Relaxed structures: Fm-3m SrCl2(111) on R3m ZrCl2(0001)

4 cells of SrCl2(111) on 9 of ZrCl2(0001), with [1-10] along [1-210]; the film is strained by +3.3% and +3.3% in the plane and −3.5% along its normal. The learned potential PET-MAD placed the film on the substrate, for up to three pairs of terminations. DFT then relaxed up to 6 Å on each side of the interface, with the rest of the substrate held and the rest of the film rigid, and the same atoms of each slab alone.

The interface (112 Cl, 20 Sr and 36 Zr atoms), relaxed in r2SCAN+rVV10:
168
Lattice="10.1667 0 0 -5.0833 8.8046 0 0 0 57.6" pbc="T T F"
Cl 1.695 0.977 7.09
Cl 5.084 0.977 7.09
Cl 8.473 0.977 7.09
Cl 0 3.912 7.09
Cl 3.389 3.912 7.09
Cl 6.778 3.912 7.09
Cl -1.694 6.847 7.09
Cl 1.695 6.847 7.09
Cl 5.084 6.847 7.09
Zr -0.001 0 8.807
Zr 3.388 0 8.807
Zr 6.777 0 8.807
Zr -1.695 2.935 8.807
Zr 1.694 2.935 8.807
Zr 5.083 2.935 8.807
Zr -3.389 5.87 8.807
Zr -0.001 5.87 8.807
Zr 3.388 5.87 8.807
Cl 1.695 0.978 10.521
Cl 5.084 0.978 10.521
Cl 8.472 0.978 10.521
Cl 0 3.913 10.521
Cl 3.389 3.913 10.521
Cl 6.778 3.913 10.521
Cl -1.694 6.847 10.521
Cl 1.695 6.847 10.521
Cl 5.084 6.847 10.521
Cl 0 0 13.545
Cl 3.389 0 13.545
Cl 6.778 0 13.545
Cl -1.694 2.935 13.545
Cl 1.694 2.935 13.545
Cl 5.083 2.935 13.545
Cl -3.389 5.87 13.545
Cl 0 5.87 13.545
Cl 3.389 5.87 13.545
Zr 0 1.957 15.258
Zr 3.389 1.957 15.258
Zr 6.778 1.957 15.258
Zr -1.694 4.891 15.258
Zr 1.694 4.891 15.258
Zr 5.083 4.891 15.258
Zr -3.389 7.826 15.258
Zr 0 7.826 15.258
Zr 3.389 7.826 15.258
Cl 0 0 16.973
Cl 3.389 0 16.973
Cl 6.778 0 16.973
Cl -1.694 2.935 16.973
Cl 1.694 2.935 16.973
Cl 5.083 2.935 16.973
Cl -3.389 5.87 16.973
Cl 0 5.87 16.973
Cl 3.389 5.87 16.973
Cl 0 1.957 20.019
Cl 3.389 1.957 20.019
Cl 6.778 1.957 20.019
Cl -1.694 4.891 20.019
Cl 1.694 4.891 20.019
Cl 5.083 4.891 20.019
Cl -3.389 7.826 20.019
Cl 0 7.826 20.019
Cl 3.389 7.826 20.019
Zr 1.694 0.978 21.733
Zr 5.083 0.978 21.733
Zr 8.472 0.978 21.733
Zr 0 3.913 21.733
Zr 3.389 3.913 21.733
Zr 6.778 3.913 21.733
Zr -1.694 6.848 21.733
Zr 1.694 6.848 21.733
Zr 5.083 6.848 21.733
Cl 0 1.957 23.447
Cl 3.389 1.957 23.447
Cl 6.778 1.957 23.447
Cl -1.694 4.891 23.447
Cl 1.694 4.891 23.447
Cl 5.083 4.891 23.447
Cl -3.389 7.826 23.447
Cl 0 7.826 23.447
Cl 3.389 7.826 23.447
Cl 1.712 0.984 26.487
Cl 5.083 0.983 26.483
Cl 8.483 0.981 26.463
Cl 0.017 3.921 26.487
Cl 3.397 3.915 26.499
Cl 6.781 3.922 26.484
Cl -1.685 6.85 26.496
Cl 1.702 6.84 26.484
Cl 5.095 6.842 26.487
Zr 0.01 0.002 28.182
Zr 3.399 0.001 28.208
Zr 6.787 0.002 28.177
Zr -1.685 2.938 28.18
Zr 1.702 2.936 28.209
Zr 5.095 2.936 28.204
Zr -3.379 5.872 28.209
Zr 0.009 5.872 28.209
Zr 3.398 5.874 28.206
Cl 1.691 0.975 29.917
Cl 5.109 0.976 29.907
Cl 8.479 0.98 29.861
Cl -0.004 3.906 29.916
Cl 3.401 3.915 29.943
Cl 6.797 3.904 29.912
Cl -1.685 6.851 29.935
Cl 1.707 6.867 29.911
Cl 5.089 6.864 29.916
Cl 3.517 0.963 33.065
Cl 0.974 5.38 33.061
Cl 6.078 5.391 33.065
Cl 8.615 0.976 33.17
Sr -1.558 3.92 34.045
Sr 3.522 3.912 34.031
Sr -4.091 8.311 34.045
Sr 0.977 8.308 34.046
Cl 6.05 2.453 34.94
Cl 3.523 6.826 34.946
Cl 1 2.456 34.95
Cl -1.554 6.845 34.953
Cl -1.56 3.909 36.971
Cl 3.527 3.911 36.974
Cl -4.101 8.313 36.97
Cl 0.986 8.316 36.97
Sr 0.984 2.444 37.879
Sr 6.067 2.444 37.879
Sr -1.558 6.846 37.879
Sr 3.526 6.846 37.879
Cl 3.526 0.976 38.803
Cl 8.609 0.976 38.803
Cl 0.984 5.378 38.803
Cl 6.067 5.378 38.803
Cl 0.984 2.444 40.833
Cl 6.067 2.444 40.833
Cl -1.558 6.846 40.833
Cl 3.525 6.846 40.833
Sr 3.526 0.976 41.757
Sr 8.609 0.976 41.757
Sr 0.984 5.378 41.757
Sr 6.067 5.378 41.757
Cl -1.558 3.911 42.681
Cl 3.526 3.911 42.681
Cl -4.099 8.313 42.681
Cl 0.984 8.313 42.681
Cl 3.525 0.976 44.711
Cl 8.609 0.976 44.711
Cl 0.984 5.379 44.711
Cl 6.067 5.379 44.711
Sr -1.558 3.911 45.635
Sr 3.526 3.911 45.635
Sr -4.099 8.313 45.635
Sr 0.984 8.313 45.635
Cl 0.984 2.444 46.549
Cl 6.067 2.444 46.549
Cl -1.558 6.846 46.549
Cl 3.525 6.846 46.549
Cl -1.565 3.908 48.572
Cl 3.518 3.908 48.572
Cl -4.107 8.31 48.572
Cl 0.977 8.31 48.572
Sr 0.975 2.436 49.48
Sr 6.058 2.436 49.48
Sr -1.567 6.838 49.48
Sr 3.517 6.838 49.48
Cl 3.522 0.976 50.483
Cl 8.605 0.976 50.483
Cl 0.98 5.378 50.483
Cl 6.063 5.378 50.483

The strained slab of Fm-3m SrCl2(111) alone (40 Cl and 20 Sr atoms), relaxed in r2SCAN+rVV10:
60
Lattice="10.1667 0 0 -5.0833 8.8046 0 0 0 30.72" pbc="T T F"
Cl 3.53 0.973 6.634
Cl 8.613 0.973 6.634
Cl 0.988 5.375 6.634
Cl 6.071 5.375 6.634
Sr -1.555 3.909 7.638
Sr 3.528 3.909 7.638
Sr -4.097 8.311 7.638
Sr 0.986 8.311 7.638
Cl 0.986 2.441 8.544
Cl 6.07 2.441 8.544
Cl -1.555 6.843 8.544
Cl 3.528 6.843 8.544
Cl -1.555 3.909 10.568
Cl 3.528 3.909 10.568
Cl -4.097 8.312 10.568
Cl 0.987 8.312 10.568
Sr 0.987 2.442 11.482
Sr 6.071 2.442 11.482
Sr -1.554 6.845 11.482
Sr 3.529 6.845 11.482
Cl 3.529 0.975 12.405
Cl 8.612 0.975 12.405
Cl 0.987 5.377 12.405
Cl 6.07 5.377 12.405
Cl 0.987 2.443 14.436
Cl 6.07 2.443 14.436
Cl -1.555 6.845 14.436
Cl 3.528 6.845 14.436
Sr 3.529 0.975 15.36
Sr 8.612 0.975 15.36
Sr 0.987 5.377 15.36
Sr 6.071 5.377 15.36
Cl -1.555 3.91 16.283
Cl 3.529 3.91 16.283
Cl -4.096 8.312 16.283
Cl 0.987 8.312 16.283
Cl 3.529 0.975 18.314
Cl 8.612 0.975 18.314
Cl 0.987 5.378 18.314
Cl 6.07 5.378 18.314
Sr -1.554 3.91 19.237
Sr 3.529 3.91 19.237
Sr -4.096 8.312 19.237
Sr 0.987 8.312 19.237
Cl 0.987 2.442 20.151
Cl 6.07 2.442 20.151
Cl -1.555 6.845 20.151
Cl 3.528 6.845 20.151
Cl -1.562 3.906 22.174
Cl 3.521 3.906 22.174
Cl -4.104 8.309 22.174
Cl 0.98 8.309 22.174
Sr 0.978 2.435 23.083
Sr 6.061 2.435 23.083
Sr -1.564 6.837 23.083
Sr 3.52 6.837 23.083
Cl 3.525 0.975 24.086
Cl 8.608 0.975 24.086
Cl 0.983 5.377 24.086
Cl 6.066 5.377 24.086
